Relaxed crystal structures

AgGaSeS (Cc), relaxed in r2SCANh:
{"group": "Cc", "cell": {"a": 8.315, "b": 8.337, "c": 6.703, "beta": 127.47}, "sites": [["Ag", "4a", 0, 0.1434, 0], ["Ga", "4a", 0.0148, 0.379, 0.5021], ["Se", "4a", 0.1514, 0.1374, 0.7464], ["S", "4a", 0.1193, 0.3997, 0.2561]]}

Ag8Ga7SbSe8S8 (P1), relaxed in r2SCANh:
{"group": "P1", "cell": {"a": 8.298, "b": 10.991, "c": 10.943, "alpha": 121.4, "beta": 88.71, "gamma": 114.35}, "sites": [["Ag", "1a", 0.6068, 0.5005, 0.251], ["Ag", "1a", 0.8081, 0.2636, 0.379], ["Ag", "1a", 0.441, 0.0022, 0.5208], ["Ag", "1a", 0.525, 0.7391, 0.6336], ["Ag", "1a", 0.1317, 0.5078, 0.7635], ["Ag", "1a", 0.2926, 0.2608, 0.8915], ["Ag", "1a", 0.8737, 0.013, -0.0026], ["Ag", "1a", 0.0395, 0.776, 0.135], ["Sb", "1a", 0.21, 0.198, 0.3545], ["Ga", "1a", 0.9086, 0.9792, 0.5084], ["Ga", "1a", 1.0141, 0.7441, 0.6276], ["Ga", "1a", 0.6534, 0.492, 0.7503], ["Ga", "1a", 0.7644, 0.2507, 0.8763], ["Ga", "1a", 0.4011, 0.9973, 0.9995], ["Ga", "1a", 0.523, 0.7559, 0.1256], ["Ga", "1a", 0.1339, 0.5142, 0.2414], ["Se", "1a", 0.2507, 0.729, 0.4999], ["Se", "1a", 0.3953, 0.4667, 0.6206], ["Se", "1a", 1.0023, 0.2308, 0.7494], ["Se", "1a", 0.1526, 0.9842, 0.8747], ["Se", "1a", 0.755, 0.7431, 0.9903], ["Se", "1a", 0.8861, 0.4984, 0.1166], ["Se", "1a", 0.5053, 0.2343, 0.2506], ["Se", "1a", 0.6914, 0.9917, 0.3726], ["S", "1a", 0.1557, -0.015, 0.413], ["S", "1a", 0.0412, 0.2894, 0.2334], ["S", "1a", 0.888, 0.5186, 0.6367], ["S", "1a", 0.793, 0.7556, 0.5163], ["S", "1a", 0.6247, 0.0203, 0.876], ["S", "1a", 0.5559, 0.2732, 0.7649], ["S", "1a", 0.3795, 0.5351, 0.1351], ["S", "1a", 0.3107, 0.7781, 0.015]]}

Ag8BiGa7Se8S8 (P1), relaxed in r2SCANh:
{"group": "P1", "cell": {"a": 8.329, "b": 10.891, "c": 10.964, "alpha": 120.91, "beta": 88.99, "gamma": 113.54}, "sites": [["Ag", "1a", 0.6068, 0.5005, 0.251], ["Ag", "1a", 0.7892, 0.2569, 0.3859], ["Ag", "1a", 0.411, -0.0069, 0.5228], ["Ag", "1a", 0.5194, 0.7436, 0.636], ["Ag", "1a", 0.119, 0.5032, 0.7713], ["Ag", "1a", 0.2794, 0.2546, 0.8891], ["Ag", "1a", 0.8561, -0.0094, -0.0161], ["Ag", "1a", 0.0374, 0.7713, 0.1367], ["Bi", "1a", 0.213, 0.2163, 0.3698], ["Ga", "1a", 0.8887, 0.9705, 0.5085], ["Ga", "1a", 1.001, 0.734, 0.6277], ["Ga", "1a", 0.6461, 0.4925, 0.7606], ["Ga", "1a", 0.7522, 0.2442, 0.877], ["Ga", "1a", 0.3902, 0.9917, 0.9996], ["Ga", "1a", 0.5097, 0.7486, 0.1307], ["Ga", "1a", 0.1188, 0.4979, 0.2394], ["Se", "1a", 0.2319, 0.7127, 0.4954], ["Se", "1a", 0.3978, 0.4855, 0.6448], ["Se", "1a", 0.9862, 0.2203, 0.748], ["Se", "1a", 0.1409, 0.975, 0.8713], ["Se", "1a", 0.7463, 0.7371, 1.0012], ["Se", "1a", 0.8793, 0.4907, 0.1143], ["Se", "1a", 0.5011, 0.2303, 0.2446], ["Se", "1a", 0.6662, 0.9819, 0.3768], ["S", "1a", 0.1292, -0.0251, 0.4095], ["S", "1a", 0.0062, 0.2655, 0.2239], ["S", "1a", 0.8754, 0.5111, 0.6415], ["S", "1a", 0.7803, 0.7462, 0.5161], ["S", "1a", 0.6121, 0.0139, 0.8761], ["S", "1a", 0.5437, 0.2663, 0.7656], ["S", "1a", 0.3656, 0.5232, 0.1358], ["S", "1a", 0.3023, 0.7734, 0.0178]]}

Ag8Ga7BSe8S8 (P1), relaxed in r2SCANh:
{"group": "P1", "cell": {"a": 8.312, "b": 10.534, "c": 10.374, "alpha": 118.59, "beta": 90.04, "gamma": 113.12}, "sites": [["Ag", "1a", 0.6068, 0.5005, 0.251], ["Ag", "1a", 0.7679, 0.254, 0.3565], ["Ag", "1a", 0.3465, 0.0054, 0.4773], ["Ag", "1a", 0.5235, 0.7546, 0.6179], ["Ag", "1a", 0.1168, 0.5085, 0.7292], ["Ag", "1a", 0.2664, 0.2525, 0.8616], ["Ag", "1a", 0.8563, 0.017, 0.0115], ["Ag", "1a", 0.0061, 0.7548, 0.1212], ["B", "1a", 0.2331, 0.2397, 0.3564], ["Ga", "1a", 0.8798, 1.0067, 0.4809], ["Ga", "1a", 0.9914, 0.7474, 0.6086], ["Ga", "1a", 0.6125, 0.4798, 0.7173], ["Ga", "1a", 0.7377, 0.2409, 0.8627], ["Ga", "1a", 0.361, 0.9945, 0.9937], ["Ga", "1a", 0.4842, 0.7359, 0.1023], ["Ga", "1a", 0.1346, 0.491, 0.2419], ["Se", "1a", 0.2319, 0.7363, 0.4832], ["Se", "1a", 0.3592, 0.4513, 0.572], ["Se", "1a", 0.9747, 0.235, 0.7318], ["Se", "1a", 0.1149, 0.9791, 0.8587], ["Se", "1a", 0.7139, 0.7182, 0.9663], ["Se", "1a", 0.8764, 0.4734, 0.1145], ["Se", "1a", 0.4434, 0.2266, 0.2463], ["Se", "1a", 0.6203, 0.9767, 0.3472], ["S", "1a", 0.1163, 0.043, 0.3618], ["S", "1a", 0.0565, 0.265, 0.261], ["S", "1a", 0.8541, 0.5134, 0.6096], ["S", "1a", 0.7875, 0.7757, 0.4905], ["S", "1a", 0.5994, 0.0144, 0.878], ["S", "1a", 0.5268, 0.2577, 0.7379], ["S", "1a", 0.3595, 0.5101, 0.1176], ["S", "1a", 0.2675, 0.7579, -0.0088]]}

Ag7CuGa8Se8S8 (P1), relaxed in r2SCANh:
{"group": "P1", "cell": {"a": 8.255, "b": 10.575, "c": 10.677, "alpha": 119.51, "beta": 90.08, "gamma": 112.9}, "sites": [["Cu", "1a", 0.6093, 0.505, 0.2517], ["Ag", "1a", 0.7567, 0.2498, 0.3685], ["Ag", "1a", 0.358, -0.0001, 0.5009], ["Ag", "1a", 0.5266, 0.7505, 0.6223], ["Ag", "1a", 0.1075, 0.5006, 0.7551], ["Ag", "1a", 0.2711, 0.2564, 0.8832], ["Ag", "1a", 0.8576, 0.002, 0.0002], ["Ag", "1a", 0.0152, 0.7448, 0.1262], ["Ga", "1a", 0.2411, 0.2396, 0.3679], ["Ga", "1a", 0.8716, 0.9833, 0.4901], ["Ga", "1a", 0.9846, 0.7314, 0.6126], ["Ga", "1a", 0.6223, 0.4864, 0.7429], ["Ga", "1a", 0.7386, 0.2378, 0.8703], ["Ga", "1a", 0.3716, 0.989, 0.9929], ["Ga", "1a", 0.4921, 0.736, 0.1195], ["Ga", "1a", 0.1246, 0.487, 0.2436], ["Se", "1a", 0.226, 0.7226, 0.4897], ["Se", "1a", 0.3731, 0.4746, 0.6153], ["Se", "1a", 0.9733, 0.2187, 0.7398], ["Se", "1a", 0.1196, 0.97, 0.8594], ["Se", "1a", 0.7262, 0.7238, 0.9888], ["Se", "1a", 0.8636, 0.4711, 0.1208], ["Se", "1a", 0.4768, 0.2396, 0.2344], ["Se", "1a", 0.6252, 0.9756, 0.3637], ["S", "1a", 0.1079, 0.01, 0.3762], ["S", "1a", 0.026, 0.2589, 0.2529], ["S", "1a", 0.8549, 0.5058, 0.6264], ["S", "1a", 0.7716, 0.7419, 0.4822], ["S", "1a", 0.6026, 0.0062, 0.8744], ["S", "1a", 0.5274, 0.2587, 0.753], ["S", "1a", 0.3723, 0.5119, 0.1389], ["S", "1a", 0.2804, 0.7621, 0.007]]}

Ag8Ga8TeSe7S8 (P1), relaxed in r2SCANh:
{"group": "P1", "cell": {"a": 8.369, "b": 10.69, "c": 10.696, "alpha": 118.8, "beta": 90.3, "gamma": 113.21}, "sites": [["Ag", "1a", 0.6068, 0.5005, 0.251], ["Ag", "1a", 0.7644, 0.2583, 0.3803], ["Ag", "1a", 0.3613, 0.012, 0.4955], ["Ag", "1a", 0.5251, 0.7528, 0.6415], ["Ag", "1a", 0.0994, 0.4995, 0.7524], ["Ag", "1a", 0.2557, 0.2447, 0.8721], ["Ag", "1a", 0.8466, -0.0037, 0.0045], ["Ag", "1a", 0.0122, 0.752, 0.1301], ["Ga", "1a", 0.2308, 0.2371, 0.3692], ["Ga", "1a", 0.8636, 0.985, 0.4931], ["Ga", "1a", 0.9762, 0.7388, 0.6263], ["Ga", "1a", 0.6123, 0.4834, 0.7458], ["Ga", "1a", 0.7291, 0.2329, 0.8673], ["Ga", "1a", 0.3629, 0.9868, 0.9976], ["Ga", "1a", 0.481, 0.7334, 0.1165], ["Ga", "1a", 0.116, 0.4775, 0.2333], ["Te", "1a", 0.2308, 0.7304, 0.4936], ["Se", "1a", 0.364, 0.4684, 0.616], ["Se", "1a", 0.9617, 0.2188, 0.7372], ["Se", "1a", 0.1127, 0.9731, 0.8702], ["Se", "1a", 0.7146, 0.7181, 0.9891], ["Se", "1a", 0.8677, 0.4686, 0.1094], ["Se", "1a", 0.4648, 0.2224, 0.2411], ["Se", "1a", 0.6215, 0.9723, 0.3578], ["S", "1a", 0.0959, 0.0096, 0.3778], ["S", "1a", 0.0193, 0.256, 0.2518], ["S", "1a", 0.8443, 0.5092, 0.6322], ["S", "1a", 0.7691, 0.7579, 0.5037], ["S", "1a", 0.5973, 0.0112, 0.8855], ["S", "1a", 0.5188, 0.2558, 0.7531], ["S", "1a", 0.3508, 0.5036, 0.1222], ["S", "1a", 0.27, 0.7574, 0.0036]]}

Ag8InGa7Se8S8 (P1), relaxed in r2SCANh:
{"group": "P1", "cell": {"a": 8.364, "b": 10.704, "c": 10.748, "alpha": 119.35, "beta": 89.98, "gamma": 113.04}, "sites": [["Ag", "1a", 0.6068, 0.5005, 0.251], ["Ag", "1a", 0.7674, 0.2481, 0.3862], ["Ag", "1a", 0.3616, -0.0052, 0.5125], ["Ag", "1a", 0.5126, 0.7447, 0.6284], ["Ag", "1a", 0.0985, 0.4982, 0.7644], ["Ag", "1a", 0.2654, 0.248, 0.8826], ["Ag", "1a", 0.8525, -0.0091, -0.0048], ["Ag", "1a", 0.0204, 0.7493, 0.1289], ["In", "1a", 0.2385, 0.234, 0.374], ["Ga", "1a", 0.8677, 0.9768, 0.4999], ["Ga", "1a", 0.9854, 0.7304, 0.6232], ["Ga", "1a", 0.6232, 0.4881, 0.7557], ["Ga", "1a", 0.7371, 0.2333, 0.8713], ["Ga", "1a", 0.375, 0.9829, 0.9941], ["Ga", "1a", 0.489, 0.7361, 0.126], ["Ga", "1a", 0.1142, 0.4831, 0.2439], ["Se", "1a", 0.2166, 0.7127, 0.4919], ["Se", "1a", 0.3755, 0.4816, 0.6371], ["Se", "1a", 0.9702, 0.2159, 0.7427], ["Se", "1a", 0.124, 0.9675, 0.8667], ["Se", "1a", 0.7254, 0.7237, 0.9994], ["Se", "1a", 0.871, 0.4712, 0.1134], ["Se", "1a", 0.4871, 0.221, 0.2351], ["Se", "1a", 0.6243, 0.9694, 0.3718], ["S", "1a", 0.0995, -0.0083, 0.3874], ["S", "1a", 0.0118, 0.2533, 0.2461], ["S", "1a", 0.8512, 0.5054, 0.6358], ["S", "1a", 0.7726, 0.7499, 0.5081], ["S", "1a", 0.603, 0.0044, 0.8762], ["S", "1a", 0.5271, 0.258, 0.7598], ["S", "1a", 0.3508, 0.5077, 0.1326], ["S", "1a", 0.282, 0.7602, 0.01]]}

Ag8Ga7AlSe8S8 (P1), relaxed in r2SCANh:
{"group": "P1", "cell": {"a": 8.332, "b": 10.643, "c": 10.636, "alpha": 119.14, "beta": 90.02, "gamma": 113.02}, "sites": [["Ag", "1a", 0.6068, 0.5005, 0.251], ["Ag", "1a", 0.7689, 0.2531, 0.3753], ["Ag", "1a", 0.3575, 0.0043, 0.4989], ["Ag", "1a", 0.5164, 0.7531, 0.6246], ["Ag", "1a", 0.111, 0.5018, 0.7475], ["Ag", "1a", 0.2686, 0.2529, 0.8748], ["Ag", "1a", 0.8595, 0.004, 0.002], ["Ag", "1a", 0.0192, 0.7526, 0.1248], ["Al", "1a", 0.2379, 0.237, 0.3661], ["Ga", "1a", 0.8715, 0.9883, 0.4919], ["Ga", "1a", 0.9894, 0.7391, 0.6171], ["Ga", "1a", 0.6236, 0.4889, 0.7419], ["Ga", "1a", 0.7399, 0.2388, 0.8672], ["Ga", "1a", 0.3732, 0.9881, 0.9918], ["Ga", "1a", 0.4893, 0.738, 0.1165], ["Ga", "1a", 0.1229, 0.4892, 0.2421], ["Se", "1a", 0.2235, 0.7257, 0.487], ["Se", "1a", 0.3757, 0.4724, 0.6091], ["Se", "1a", 0.9739, 0.2243, 0.7372], ["Se", "1a", 0.1245, 0.9746, 0.8626], ["Se", "1a", 0.7241, 0.7242, 0.9874], ["Se", "1a", 0.8736, 0.4744, 0.1129], ["Se", "1a", 0.4712, 0.2217, 0.238], ["Se", "1a", 0.6234, 0.9741, 0.3618], ["S", "1a", 0.1039, 0.0126, 0.3757], ["S", "1a", 0.0324, 0.2629, 0.2536], ["S", "1a", 0.8568, 0.5116, 0.6267], ["S", "1a", 0.7784, 0.761, 0.5015], ["S", "1a", 0.6065, 0.0112, 0.8769], ["S", "1a", 0.5297, 0.2612, 0.7512], ["S", "1a", 0.3557, 0.5108, 0.1267], ["S", "1a", 0.279, 0.7599, 0.0003]]}

NaAg7Ga8Se8S8 (P1), relaxed in r2SCANh:
{"group": "P1", "cell": {"a": 8.394, "b": 10.696, "c": 10.556, "alpha": 118.7, "beta": 89.81, "gamma": 113.17}, "sites": [["Na", "1a", 0.6078, 0.5049, 0.2605], ["Ag", "1a", 0.7688, 0.2518, 0.3788], ["Ag", "1a", 0.3591, 0.0031, 0.5022], ["Ag", "1a", 0.5112, 0.751, 0.6271], ["Ag", "1a", 0.1104, 0.5036, 0.7486], ["Ag", "1a", 0.2636, 0.2501, 0.8741], ["Ag", "1a", 0.8596, 0.0022, 0.0031], ["Ag", "1a", 0.0145, 0.7488, 0.126], ["Ga", "1a", 0.2369, 0.2329, 0.3668], ["Ga", "1a", 0.8735, 0.9907, 0.4962], ["Ga", "1a", 0.9927, 0.7416, 0.6226], ["Ga", "1a", 0.6224, 0.487, 0.7434], ["Ga", "1a", 0.7391, 0.2362, 0.8677], ["Ga", "1a", 0.3729, 0.9848, 0.9935], ["Ga", "1a", 0.486, 0.7367, 0.1176], ["Ga", "1a", 0.1203, 0.4861, 0.2418], ["Se", "1a", 0.2213, 0.7223, 0.4868], ["Se", "1a", 0.3747, 0.47, 0.6104], ["Se", "1a", 0.9737, 0.2269, 0.7381], ["Se", "1a", 0.1276, 0.9745, 0.8665], ["Se", "1a", 0.7209, 0.7218, 0.988], ["Se", "1a", 0.8739, 0.4695, 0.1117], ["Se", "1a", 0.4696, 0.2129, 0.2385], ["Se", "1a", 0.6236, 0.9712, 0.3632], ["S", "1a", 0.103, 0.0074, 0.3776], ["S", "1a", 0.0296, 0.26, 0.2538], ["S", "1a", 0.8557, 0.5119, 0.628], ["S", "1a", 0.785, 0.7726, 0.5173], ["S", "1a", 0.6065, 0.0096, 0.8785], ["S", "1a", 0.5291, 0.2601, 0.7535], ["S", "1a", 0.3479, 0.5088, 0.1234], ["S", "1a", 0.2764, 0.7574, 0.0011]]}
